Relaxed structures from a DFT study of interstitial C in a stack of monoclinic ZrO2(010) between TiN(001) electrodes with 5.5 more O per nm²

They can include metastable forms and reference structures, such as a clean host or a free molecule. Learned potentials proposed many of the starting structures, and made any amorphous part.

A periodic cell (CN60O124Ti60Zr56), relaxed in r2SCAN:
301
Lattice="10.6607 0 0 3.6445 10.1684 0 0.5174 -0.2549 30.6042" pbc="T T T"
Ti 5.856 7.681 0.008
N 11.287 2.224 0.118
N 7.238 3.008 0.15
N 11.981 6.378 0.133
Ti 9.897 6.636 0.051
N 6.132 9.835 0.112
N 8.955 0.394 0.195
N 4.861 1.284 0.156
N 3.078 3.868 0.196
N 9.596 4.672 0.24
N 5.434 5.6 0.185
N 7.865 7.218 0.223
N 3.708 8.112 0.192
N 10.247 8.923 0.216
Ti 11.351 2.12 2.135
N 0.392 0.054 2.23
Ti 9.007 0.466 2.199
N 6.905 0.893 2.199
Ti 4.821 1.322 2.167
N 2.764 1.733 2.21
N 9.289 2.56 2.185
Ti 7.228 2.988 2.211
N 5.144 3.432 2.17
Ti 3.064 3.789 2.228
N 11.683 4.262 2.16
Ti 9.609 4.638 2.242
N 7.525 5.11 2.208
Ti 5.444 5.55 2.249
N 3.393 6 2.177
Ti 12.002 6.394 2.24
N 9.93 6.793 2.2
N 5.787 7.694 2.183
Ti 3.712 8.177 2.188
N 12.31 8.512 2.188
N 8.174 9.36 2.167
Ti 6.088 9.856 2.188
Ti 7.865 7.217 2.26
Ti 10.252 8.96 2.256
N 8.976 0.47 4.348
N 4.832 1.303 4.338
N 11.367 2.151 4.316
Ti 9.3 2.557 4.329
N 7.225 2.994 4.313
Ti 5.138 3.404 4.327
N 3.083 3.857 4.321
Ti 11.698 4.247 4.296
N 9.614 4.676 4.323
Ti 7.53 5.1 4.33
N 5.465 5.546 4.323
Ti 3.397 5.993 4.293
N 11.998 6.387 4.311
Ti 9.934 6.802 4.323
N 7.853 7.232 4.332
Ti 5.771 7.676 4.289
N 3.719 8.103 4.346
Ti 12.319 8.531 4.343
N 10.244 8.929 4.334
Ti 8.179 9.374 4.293
N 6.098 9.783 4.33
Ti 0.379 0.061 4.394
Ti 6.906 0.884 4.351
Ti 2.765 1.716 4.353
N 9.298 2.573 6.443
Ti 7.248 2.983 6.399
Ti 3.067 3.844 6.417
Ti 9.639 4.634 6.393
N 7.553 5.097 6.436
Ti 5.45 5.598 6.399
Ti 12.025 6.384 6.38
Ti 7.844 7.219 6.381
N 5.785 7.633 6.406
Ti 10.211 8.942 6.415
N 8.187 9.329 6.437
Ti 6.111 9.744 6.446
Ti 8.976 0.505 6.469
N 6.891 0.887 6.496
Ti 4.798 1.267 6.534
N 2.765 1.726 6.483
Ti 11.359 2.195 6.458
N 5.162 3.416 6.455
N 11.688 4.286 6.455
N 3.404 5.988 6.468
N 9.933 6.785 6.452
Ti 3.756 8.084 6.536
N 12.321 8.527 6.486
N 0.391 0.065 6.561
N 3.104 3.935 8.436
N 9.609 4.644 8.448
N 5.522 5.495 8.401
N 11.984 6.439 8.405
N 10.252 8.857 8.433
N 6.352 9.256 8.406
N 4.809 1.423 8.483
N 11.356 2.281 8.483
N 7.248 2.984 8.526
N 7.921 7.109 8.507
N 3.7 8.053 8.541
N 8.896 0.569 8.62
Ti 5.213 3.474 8.579
Ti 9.989 6.681 8.614
Ti 0.306 0.316 8.746
Ti 6.892 0.975 8.694
Ti 7.555 5.074 8.665
Ti 12.256 8.487 8.694
Ti 3.286 5.98 8.875
Ti 8.341 8.947 8.916
Ti 2.786 2.037 9.011
Ti 11.685 4.349 8.985
Ti 5.712 7.416 9.048
Ti 9.325 2.69 9.146
C 2.215 -0.061 9.323
O 3.131 0.321 10.251
O 2.117 5.269 10.364
O 5.069 3.473 10.535
O 10.627 3.646 10.529
O 7.482 5.043 10.504
O 4.421 6.283 10.495
O 10.133 6.297 10.508
O 6.779 0.857 10.615
O 12.014 8.618 10.581
O 10.594 0.768 10.668
O 2.43 2.684 10.717
O 6.342 7.996 10.693
O 8.938 8.729 10.696
O 8.504 2.573 11.004
Zr 8.72 0.342 11.525
Zr 3.514 4.485 11.567
Zr 9.088 4.706 11.604
Zr 6.382 2.562 11.857
Zr 7.759 9.762 11.928
Zr 11.456 2.228 12.011
Zr 10.563 7.654 11.973
Zr 5.209 7.272 12.192
O 4.732 1.338 12.634
O 9.038 6.362 12.831
O 3.602 6.127 12.885
O 9.971 1.15 13.041
O 2.257 3.65 13.088
O 4.976 3.716 13.143
O 10.304 3.682 13.143
O 7.635 3.775 13.123
O 11.996 8.935 13.06
O 2.058 1.036 13.165
O 7.366 1.184 13.2
O 4.107 8.652 13.169
O 6.704 8.675 13.219
O 9.331 8.892 13.216
O 11.588 6.388 13.318
O 6.337 6.223 13.45
Zr 3.552 2.329 14.132
Zr 13.255 7.461 14.099
Zr 8.866 2.388 14.225
Zr 8.002 7.354 14.263
Zr 11.551 4.679 14.599
Zr 5.302 9.685 14.611
Zr 10.693 9.746 14.647
Zr 6.195 4.572 14.653
O 3.418 0.614 15.28
O 8.671 0.69 15.429
O 7.883 5.694 15.417
O 2.523 5.76 15.35
O 2.107 3.239 15.689
O 4.749 3.226 15.671
O 10.115 3.28 15.692
O 3.867 8.341 15.686
O 9.23 8.328 15.718
O 11.878 8.349 15.7
O 7.43 3.212 15.756
O 6.537 8.332 15.762
O 0.739 0.672 16.004
O 6.027 0.68 16.006
O 10.558 5.747 16.037
O 5.224 5.711 16.065
Zr 3.515 4.641 16.759
Zr 8.88 4.622 16.83
Zr 7.988 9.716 16.783
Zr 13.337 9.721 16.784
Zr 6.147 2.341 17.246
Zr 11.502 2.357 17.219
Zr 5.288 7.425 17.237
Zr 10.637 7.438 17.232
O 4.426 1.261 17.928
O 9.791 1.273 17.943
O 3.571 6.348 17.928
O 8.932 6.349 17.95
O 2.266 3.732 18.258
O 4.93 3.734 18.337
O 7.602 3.727 18.298
O 10.274 3.74 18.342
O 4.078 8.826 18.343
O 6.745 8.814 18.284
O 9.408 8.831 18.341
O 12.078 8.814 18.26
O 1.777 1.258 18.665
O 7.1 1.253 18.676
O 6.243 6.344 18.692
O 11.577 6.35 18.693
Zr 3.491 2.343 19.393
Zr 8.835 2.331 19.401
Zr 7.973 7.425 19.402
Zr 13.309 7.426 19.397
Zr 6.211 4.62 19.84
Zr 11.542 4.628 19.836
Zr 5.358 9.706 19.837
Zr 10.683 9.702 19.837
O 3.443 0.613 20.533
O 8.768 0.612 20.537
O 2.617 5.692 20.53
O 7.941 5.691 20.535
O 2.109 3.23 20.939
O 4.775 3.221 20.878
O 10.099 3.227 20.875
O 3.926 8.305 20.882
O 6.584 8.309 20.948
O 9.253 8.303 20.882
O 11.917 8.308 20.935
O 7.441 3.231 20.973
O 0.757 0.623 21.27
O 6.112 0.605 21.294
O 5.284 5.686 21.311
O 10.603 5.69 21.302
Zr 3.557 4.608 22.005
Zr 8.882 4.607 22.018
Zr 8.02 9.689 22.002
Zr 13.364 9.698 21.996
Zr 6.173 2.337 22.445
Zr 11.495 2.35 22.435
Zr 10.648 7.414 22.434
Zr 5.328 7.405 22.458
O 4.471 1.229 23.146
O 9.787 1.237 23.187
O 3.603 6.32 23.156
O 8.922 6.334 23.151
O 2.291 3.729 23.492
O 7.641 3.719 23.547
O 10.294 3.734 23.535
O 4.074 8.789 23.528
O 6.749 8.78 23.488
O 9.413 8.795 23.535
O 12.078 8.805 23.469
O 4.965 3.712 23.557
O 1.808 1.24 23.81
O 7.141 1.274 23.883
O 6.252 6.306 23.932
O 11.616 6.322 23.877
Zr 3.508 2.312 24.587
Zr 8.878 2.338 24.647
Zr 7.957 7.376 24.617
Zr 13.292 7.384 24.595
Zr 5.3 9.732 25.02
Zr 10.663 9.721 24.977
Zr 6.268 4.57 25.105
Zr 11.593 4.629 25.078
O 3.323 0.619 25.741
O 7.912 5.722 25.835
O 8.63 0.704 25.881
O 2.607 5.691 25.878
O 4.828 3.131 26.083
O 2.183 3.178 26.135
O 10.214 3.28 26.051
O 3.832 8.308 26.053
O 9.19 8.293 26.092
O 11.876 8.391 26.088
O 6.481 8.345 26.185
O 5.863 0.545 26.337
O 11.233 0.676 26.312
O 7.522 3.241 26.304
O 10.559 5.846 26.398
O 5.187 5.609 26.461
Zr 7.883 9.658 27.218
Zr 13.303 9.679 27.249
Zr 3.609 4.42 27.276
Zr 9.082 4.67 27.272
Zr 5.118 7.338 27.526
Zr 6.222 2.112 27.556
Zr 11.565 2.252 27.634
Zr 10.582 7.644 27.593
O 4.441 1.138 28.385
O 4.196 8.919 28.468
O 10.034 3.303 28.575
O 2.074 3.773 28.634
O 12.266 8.366 28.632
O 2.099 0.787 28.653
O 7.451 0.934 28.672
O 10.224 0.978 28.705
O 5.298 3.508 28.704
O 3.905 5.982 28.666
O 9.145 8.785 28.668
O 7.777 4.819 28.766
O 10.151 6.15 28.81
O 6.583 7.608 28.788
Ti 0.779 -0.127 29.963
Ti 3.359 1.219 30.049
Ti 9.816 2.38 30.258
Ti 7.416 0.737 30.47
Ti 12.319 3.995 30.53
Ti 7.984 4.865 30.524
Ti 12.698 8.279 30.545
Ti 5.539 3.319 30.576
Ti 3.911 5.866 30.57
Ti 8.832 8.999 30.589

A periodic cell (CN60O124Ti60Zr56), relaxed in r2SCAN:
301
Lattice="10.6607 0 0 3.6445 10.1684 0 0.5174 -0.2549 30.6042" pbc="T T T"
Ti 5.853 7.713 0.002
N 4.859 1.315 0.133
N 11.278 2.261 0.101
N 7.228 3.052 0.141
N 11.978 6.409 0.133
Ti 9.895 6.661 0.052
N 6.146 9.855 0.097
N 8.959 0.415 0.183
N 3.075 3.909 0.185
N 9.587 4.706 0.241
N 5.433 5.633 0.183
N 7.865 7.245 0.227
N 3.709 8.14 0.186
N 10.25 8.953 0.211
Ti 11.352 2.165 2.122
N 8.172 9.387 2.148
N 0.393 0.087 2.201
Ti 9.003 0.507 2.181
N 6.91 0.929 2.17
Ti 4.82 1.369 2.161
N 2.759 1.774 2.175
N 9.285 2.596 2.166
Ti 7.229 3.015 2.195
N 5.144 3.477 2.157
Ti 3.061 3.844 2.21
N 11.678 4.3 2.153
N 7.522 5.16 2.227
N 3.393 6.031 2.179
Ti 11.998 6.42 2.237
N 9.923 6.83 2.208
Ti 7.863 7.266 2.238
N 5.79 7.729 2.191
Ti 3.71 8.191 2.196
N 12.305 8.543 2.182
Ti 10.258 8.986 2.241
Ti 6.078 9.892 2.154
Ti 9.598 4.686 2.251
Ti 5.453 5.585 2.251
Ti 0.377 0.085 4.341
N 8.98 0.498 4.316
Ti 6.912 0.92 4.309
N 4.833 1.354 4.285
Ti 2.759 1.752 4.308
N 11.364 2.189 4.296
Ti 9.304 2.61 4.312
N 7.227 3.043 4.301
Ti 5.142 3.46 4.308
N 3.083 3.888 4.309
Ti 11.699 4.29 4.286
N 9.611 4.721 4.331
N 5.464 5.601 4.338
Ti 3.401 6.033 4.298
N 11.99 6.423 4.326
Ti 9.91 6.849 4.338
Ti 5.783 7.731 4.309
N 3.717 8.139 4.345
Ti 12.314 8.545 4.332
N 10.239 8.966 4.333
Ti 8.172 9.43 4.271
N 6.091 9.832 4.312
Ti 7.524 5.153 4.355
N 7.85 7.273 4.367
N 8.164 9.46 6.289
Ti 8.994 0.525 6.403
N 6.919 0.932 6.443
Ti 4.819 1.298 6.398
N 2.767 1.772 6.428
Ti 11.357 2.217 6.441
N 9.306 2.602 6.421
Ti 7.259 3.031 6.391
N 5.16 3.461 6.428
Ti 3.057 3.887 6.412
N 11.692 4.297 6.439
Ti 9.648 4.674 6.389
Ti 5.444 5.626 6.441
Ti 12.009 6.41 6.423
Ti 10.219 8.986 6.444
N 0.354 0.089 6.455
N 7.543 5.119 6.45
N 3.402 6.014 6.471
N 9.917 6.829 6.5
N 5.773 7.717 6.489
Ti 3.722 8.117 6.484
N 12.308 8.56 6.468
Ti 6.08 9.852 6.509
Ti 7.834 7.337 6.558
N 4.873 1.393 8.393
N 3.141 3.837 8.414
N 5.455 5.498 8.424
N 12.028 6.479 8.427
N 10.31 9.013 8.439
N 5.822 9.994 8.439
N 11.362 2.175 8.473
N 7.266 2.996 8.476
N 9.678 4.614 8.472
N 7.689 8.224 8.474
N 8.96 0.563 8.562
Ti 7.04 1.056 8.591
Ti 5.117 3.451 8.562
N 3.682 8.117 8.572
Ti 7.452 5.056 8.68
Ti 10.038 6.478 8.721
C 7.906 6.962 8.73
Ti 12.241 8.51 8.708
Ti 0.301 0.184 8.791
Ti 3.379 6.005 8.928
Ti 5.782 7.79 8.922
Ti 2.868 1.637 8.998
Ti 9.378 2.675 9.113
Ti 11.854 4.099 9.075
Ti 8.656 9.674 9.32
O 3.681 0.536 10.383
O 2.14 5.208 10.358
O 6.682 0.828 10.496
O 5.011 3.337 10.513
O 10.594 3.542 10.546
O 2.302 2.633 10.563
O 7.44 4.754 10.599
O 4.393 6.126 10.588
O 10.158 6.217 10.594
O 6.031 8.255 10.647
O 11.995 8.605 10.588
O 10.713 0.553 10.663
O 8.956 8.709 10.898
O 8.557 2.374 11.005
Zr 8.768 0.273 11.556
Zr 3.537 4.424 11.577
Zr 9.085 4.632 11.649
Zr 6.427 2.535 11.8
Zr 11.509 2.154 12.005
Zr 10.528 7.616 12.037
Zr 7.714 9.827 12.098
Zr 5.194 7.216 12.185
O 4.89 1.303 12.851
O 3.606 6.066 12.939
O 9.038 6.3 12.87
O 2.193 0.908 13.062
O 7.451 1.1 13.141
O 10.06 1.057 13.055
O 2.269 3.537 13.068
O 5 3.707 13.113
O 7.674 3.689 13.147
O 11.987 8.857 13.08
O 10.332 3.599 13.15
O 4.091 8.585 13.182
O 6.668 8.562 13.25
O 9.315 8.823 13.34
O 6.363 6.146 13.419
O 11.59 6.315 13.35
Zr 13.252 7.396 14.119
Zr 3.597 2.29 14.163
Zr 8.903 2.312 14.223
Zr 7.991 7.302 14.294
Zr 6.21 4.524 14.646
Zr 11.55 4.628 14.618
Zr 5.292 9.618 14.608
Zr 10.691 9.705 14.671
O 3.403 0.564 15.287
O 8.679 0.645 15.437
O 7.866 5.646 15.45
O 2.511 5.71 15.386
O 2.12 3.192 15.698
O 4.767 3.19 15.675
O 10.125 3.233 15.7
O 3.864 8.295 15.7
O 11.869 8.311 15.72
O 7.448 3.155 15.76
O 6.523 8.294 15.78
O 9.213 8.272 15.785
O 0.738 0.633 15.989
O 6.025 0.64 16.017
O 10.549 5.702 16.043
O 5.221 5.671 16.059
Zr 3.525 4.601 16.771
Zr 8.885 4.573 16.838
Zr 7.982 9.678 16.799
Zr 13.341 9.676 16.795
Zr 11.512 2.311 17.223
Zr 5.291 7.376 17.247
Zr 10.631 7.397 17.247
Zr 6.163 2.302 17.254
O 4.437 1.226 17.94
O 3.581 6.303 17.947
O 9.804 1.228 17.953
O 8.943 6.296 17.978
O 2.273 3.693 18.268
O 4.942 3.696 18.342
O 7.61 3.688 18.309
O 10.285 3.693 18.349
O 4.082 8.786 18.349
O 6.748 8.774 18.298
O 12.08 8.777 18.272
O 9.41 8.792 18.368
O 1.791 1.214 18.662
O 7.114 1.214 18.679
O 6.256 6.304 18.696
O 11.589 6.309 18.698
Zr 3.499 2.311 19.398
Zr 8.845 2.295 19.407
Zr 7.98 7.39 19.412
Zr 13.311 7.393 19.405
Zr 6.216 4.587 19.847
Zr 11.546 4.594 19.841
Zr 5.362 9.672 19.842
Zr 10.686 9.668 19.847
O 3.443 0.585 20.544
O 8.77 0.584 20.549
O 2.617 5.664 20.543
O 7.938 5.663 20.553
O 2.115 3.2 20.945
O 4.78 3.194 20.884
O 10.103 3.2 20.882
O 3.929 8.278 20.889
O 9.256 8.274 20.898
O 11.922 8.278 20.942
O 7.448 3.2 20.979
O 6.588 8.28 20.955
O 0.759 0.598 21.271
O 6.113 0.58 21.296
O 5.285 5.661 21.312
O 10.605 5.663 21.305
Zr 3.562 4.585 22.009
Zr 8.887 4.583 22.024
Zr 8.024 9.666 22.007
Zr 13.37 9.675 22.001
Zr 6.178 2.314 22.447
Zr 11.499 2.327 22.437
Zr 10.651 7.389 22.438
Zr 5.331 7.381 22.46
O 4.48 1.206 23.155
O 9.796 1.215 23.196
O 3.609 6.297 23.164
O 8.931 6.31 23.161
O 2.295 3.712 23.497
O 10.301 3.712 23.54
O 4.079 8.768 23.531
O 6.752 8.763 23.491
O 9.418 8.774 23.541
O 12.081 8.787 23.472
O 4.971 3.692 23.559
O 7.646 3.702 23.553
O 1.82 1.22 23.805
O 7.152 1.255 23.881
O 6.26 6.287 23.929
O 11.625 6.303 23.878
Zr 3.515 2.298 24.588
Zr 8.885 2.324 24.649
Zr 7.962 7.363 24.616
Zr 13.297 7.37 24.596
Zr 5.303 9.721 25.019
Zr 10.666 9.708 24.976
Zr 6.271 4.557 25.107
Zr 11.598 4.615 25.079
O 3.326 0.608 25.743
O 7.913 5.714 25.836
O 8.629 0.697 25.884
O 2.611 5.682 25.882
O 4.831 3.127 26.083
O 2.189 3.168 26.135
O 10.216 3.274 26.055
O 3.836 8.301 26.055
O 9.19 8.283 26.095
O 11.882 8.382 26.086
O 6.484 8.335 26.181
O 5.867 0.535 26.336
O 11.237 0.675 26.306
O 7.525 3.235 26.309
O 10.563 5.84 26.398
O 5.192 5.607 26.462
Zr 7.883 9.648 27.217
Zr 13.309 9.68 27.244
Zr 3.614 4.419 27.275
Zr 9.083 4.673 27.268
Zr 5.121 7.339 27.525
Zr 6.221 2.105 27.554
Zr 11.564 2.256 27.633
Zr 10.586 7.645 27.59
O 4.436 1.143 28.371
O 4.205 8.93 28.464
O 10.035 3.32 28.579
O 2.068 3.791 28.625
O 12.269 8.377 28.63
O 2.096 0.805 28.652
O 7.457 0.951 28.675
O 10.221 0.987 28.693
O 5.301 3.516 28.698
O 3.906 5.991 28.664
O 9.156 8.795 28.664
O 7.774 4.857 28.758
O 10.155 6.162 28.812
O 6.59 7.631 28.782
Ti 0.775 -0.105 29.954
Ti 3.367 1.248 30.039
Ti 9.817 2.41 30.26
Ti 7.413 0.762 30.475
Ti 12.315 4.022 30.517
Ti 7.981 4.893 30.511
Ti 12.702 8.305 30.534
Ti 5.547 3.346 30.569
Ti 3.911 5.893 30.565
Ti 8.829 9.045 30.577

A periodic cell (CN60O124Ti60Zr56), relaxed in r2SCAN:
301
Lattice="10.6607 0 0 3.6445 10.1684 0 0.5174 -0.2549 30.6042" pbc="T T T"
Ti 5.822 7.661 0.007
N 11.256 2.201 0.12
N 11.953 6.357 0.136
Ti 9.874 6.619 0.062
N 6.112 9.801 0.127
N 8.934 0.374 0.195
N 4.834 1.256 0.165
N 7.209 2.988 0.161
N 3.053 3.835 0.201
N 9.569 4.652 0.246
N 5.406 5.575 0.203
N 7.835 7.2 0.242
N 3.682 8.09 0.202
N 10.216 8.9 0.225
Ti 11.321 2.097 2.148
N 0.362 0.028 2.238
Ti 8.966 0.448 2.2
N 6.876 0.866 2.199
Ti 4.794 1.28 2.191
N 2.731 1.707 2.204
N 9.258 2.536 2.187
Ti 7.2 2.96 2.211
N 5.114 3.408 2.175
Ti 3.035 3.767 2.231
N 11.653 4.235 2.167
Ti 9.58 4.613 2.249
N 7.497 5.085 2.221
N 3.362 5.972 2.184
Ti 11.979 6.362 2.246
N 9.896 6.768 2.209
N 5.756 7.665 2.215
Ti 3.685 8.142 2.215
N 12.276 8.487 2.187
N 8.138 9.336 2.19
Ti 6.059 9.825 2.194
Ti 5.408 5.538 2.269
Ti 7.822 7.211 2.279
Ti 10.218 8.932 2.265
N 8.947 0.44 4.345
Ti 6.875 0.865 4.349
N 4.799 1.279 4.334
Ti 2.73 1.691 4.343
N 11.333 2.125 4.324
Ti 9.274 2.534 4.33
N 7.196 2.965 4.322
Ti 5.114 3.377 4.337
N 3.049 3.822 4.326
Ti 11.657 4.226 4.302
N 9.583 4.647 4.342
Ti 7.51 5.059 4.333
N 5.434 5.516 4.319
Ti 3.356 5.956 4.303
N 11.959 6.358 4.322
Ti 9.893 6.765 4.335
N 7.822 7.2 4.336
N 3.68 8.073 4.346
Ti 12.28 8.495 4.34
N 10.205 8.904 4.333
Ti 8.137 9.35 4.343
Ti 0.347 0.031 4.376
Ti 5.739 7.667 4.361
N 6.059 9.762 4.362
Ti 7.236 2.948 6.424
Ti 3.021 3.815 6.428
Ti 9.597 4.596 6.438
N 7.517 5.058 6.448
Ti 5.408 5.467 6.365
Ti 11.973 6.338 6.403
Ti 7.824 7.164 6.394
Ti 10.22 8.911 6.398
N 0.336 0.023 6.521
Ti 8.934 0.485 6.463
N 6.867 0.86 6.498
Ti 4.784 1.278 6.464
N 2.735 1.698 6.473
Ti 11.334 2.15 6.477
N 9.276 2.54 6.461
N 5.127 3.369 6.465
N 11.65 4.245 6.495
N 3.357 5.936 6.474
N 9.888 6.762 6.467
N 5.743 7.609 6.504
Ti 3.649 8.047 6.477
N 12.269 8.493 6.481
N 8.134 9.316 6.475
Ti 6.04 9.81 6.486
N 3.088 3.835 8.445
N 5.474 5.46 8.401
N 11.924 6.419 8.41
N 10.212 8.864 8.447
N 4.772 1.282 8.541
N 11.411 2.163 8.494
N 7.222 2.943 8.525
N 9.573 4.62 8.49
N 7.819 7.142 8.477
Ti 5.78 7.385 8.506
N 3.621 8.034 8.523
N 6.086 9.731 8.527
N 8.89 0.496 8.572
Ti 5.143 3.409 8.577
Ti 9.874 6.728 8.614
Ti 8.289 9.231 8.636
Ti 0.296 0.075 8.697
Ti 6.892 0.942 8.709
Ti 7.518 5.022 8.707
Ti 12.206 8.447 8.691
Ti 11.686 4.336 8.936
Ti 3.289 5.966 8.907
Ti 2.752 1.9 9.041
Ti 9.438 2.537 9.206
C 5.596 9.585 9.835
O 2.105 5.257 10.342
O 5.734 8.311 10.346
O 5.102 3.417 10.529
O 10.701 3.638 10.528
O 10.036 6.405 10.515
O 8.429 9.045 10.457
O 6.809 0.855 10.644
O 10.448 0.906 10.553
O 7.45 5.04 10.552
O 4.406 6.115 10.573
O 11.995 8.609 10.606
O 2.461 0.373 10.66
O 2.555 2.711 10.74
O 8.516 2.606 11.028
Zr 8.702 0.336 11.552
Zr 3.551 4.465 11.557
Zr 9.126 4.695 11.57
Zr 6.451 2.63 11.845
Zr 11.531 2.189 11.959
Zr 10.676 7.585 12.046
Zr 7.706 9.995 11.969
Zr 5.177 7.25 12.125
O 4.859 1.437 12.744
O 3.655 6.163 12.938
O 9.129 6.313 12.875
O 10.055 1.13 13.02
O 2.295 3.669 13.112
O 10.366 3.662 13.111
O 5.019 3.803 13.133
O 7.699 3.799 13.138
O 6.726 8.674 13.088
O 9.389 8.897 13.093
O 12.064 8.928 13.097
O 2.157 1.074 13.202
O 7.442 1.194 13.19
O 4.159 8.659 13.156
O 11.674 6.372 13.314
O 6.391 6.248 13.371
Zr 13.325 7.482 14.139
Zr 3.603 2.398 14.177
Zr 8.937 2.389 14.198
Zr 8.031 7.385 14.184
Zr 6.249 4.623 14.636
Zr 11.594 4.657 14.595
Zr 5.352 9.705 14.595
Zr 10.724 9.764 14.627
O 3.481 0.624 15.265
O 8.714 0.7 15.414
O 2.545 5.77 15.377
O 7.906 5.752 15.402
O 7.482 3.246 15.742
O 2.157 3.25 15.705
O 4.808 3.268 15.68
O 10.165 3.293 15.676
O 3.907 8.363 15.689
O 6.573 8.355 15.715
O 9.269 8.361 15.652
O 11.91 8.37 15.705
O 0.786 0.685 15.995
O 6.082 0.702 16
O 5.253 5.752 16.044
O 10.583 5.762 16.013
Zr 8.91 4.648 16.799
Zr 3.559 4.671 16.774
Zr 8.037 9.732 16.763
Zr 13.369 9.743 16.784
Zr 6.194 2.368 17.234
Zr 11.539 2.369 17.223
Zr 10.673 7.447 17.215
Zr 5.334 7.452 17.225
O 4.463 1.282 17.91
O 9.825 1.291 17.936
O 3.621 6.371 17.935
O 8.963 6.368 17.933
O 2.302 3.748 18.262
O 7.638 3.747 18.287
O 4.969 3.752 18.335
O 10.306 3.758 18.33
O 4.116 8.846 18.338
O 6.784 8.828 18.259
O 9.448 8.844 18.317
O 12.115 8.831 18.258
O 1.81 1.272 18.663
O 7.132 1.272 18.671
O 6.278 6.362 18.683
O 11.613 6.363 18.675
Zr 3.529 2.353 19.385
Zr 8.863 2.352 19.393
Zr 8.006 7.438 19.388
Zr 13.34 7.444 19.394
Zr 6.242 4.639 19.836
Zr 11.57 4.643 19.83
Zr 5.387 9.721 19.835
Zr 10.713 9.718 19.829
O 3.476 0.622 20.523
O 8.797 0.626 20.527
O 2.641 5.708 20.526
O 7.972 5.706 20.526
O 2.135 3.242 20.936
O 4.802 3.233 20.874
O 10.125 3.242 20.868
O 3.952 8.318 20.879
O 6.61 8.321 20.941
O 9.28 8.318 20.868
O 11.942 8.323 20.932
O 7.467 3.246 20.967
O 0.783 0.633 21.266
O 6.14 0.615 21.29
O 5.309 5.698 21.307
O 10.626 5.703 21.296
Zr 3.578 4.616 22
Zr 8.904 4.617 22.016
Zr 8.046 9.697 21.999
Zr 13.385 9.71 21.993
Zr 6.194 2.348 22.441
Zr 11.515 2.363 22.431
Zr 10.668 7.426 22.429
Zr 5.348 7.416 22.455
O 4.486 1.24 23.137
O 3.62 6.329 23.15
O 8.937 6.345 23.147
O 9.803 1.248 23.18
O 2.307 3.74 23.489
O 7.658 3.727 23.544
O 10.309 3.742 23.532
O 4.091 8.797 23.523
O 6.768 8.786 23.486
O 9.431 8.804 23.529
O 12.096 8.812 23.466
O 4.981 3.721 23.554
O 1.818 1.248 23.808
O 7.154 1.281 23.882
O 6.264 6.315 23.935
O 11.624 6.328 23.878
Zr 3.52 2.323 24.58
Zr 8.89 2.342 24.647
Zr 7.972 7.379 24.617
Zr 13.303 7.383 24.591
Zr 5.309 9.737 25.019
Zr 10.679 9.726 24.978
Zr 6.277 4.574 25.107
Zr 11.6 4.633 25.082
O 3.333 0.627 25.729
O 7.921 5.728 25.84
O 8.643 0.704 25.88
O 2.615 5.69 25.874
O 3.839 8.307 26.047
O 4.833 3.133 26.082
O 2.185 3.175 26.135
O 10.218 3.284 26.053
O 9.204 8.303 26.087
O 11.881 8.389 26.09
O 6.488 8.355 26.199
O 5.876 0.558 26.334
O 11.242 0.672 26.314
O 7.527 3.243 26.303
O 10.568 5.846 26.408
O 5.189 5.605 26.462
Zr 7.896 9.684 27.203
Zr 3.607 4.413 27.283
Zr 9.083 4.667 27.286
Zr 13.307 9.668 27.25
Zr 5.113 7.331 27.522
Zr 6.227 2.122 27.563
Zr 11.566 2.244 27.642
Zr 10.581 7.637 27.595
O 4.439 1.143 28.387
O 4.193 8.905 28.472
O 10.029 3.289 28.576
O 2.063 3.766 28.636
O 12.254 8.36 28.636
O 2.096 0.776 28.666
O 7.43 0.928 28.683
O 10.214 0.964 28.704
O 5.283 3.509 28.707
O 3.893 5.976 28.667
O 9.118 8.771 28.67
O 7.77 4.785 28.778
O 10.122 6.148 28.814
O 6.565 7.548 28.807
Ti 0.759 -0.139 29.975
Ti 3.346 1.205 30.07
Ti 9.796 2.357 30.258
Ti 7.383 0.716 30.482
Ti 12.288 3.972 30.536
Ti 7.959 4.844 30.542
Ti 5.513 3.303 30.577
Ti 3.881 5.848 30.576
Ti 12.68 8.26 30.557
Ti 8.8 8.97 30.571
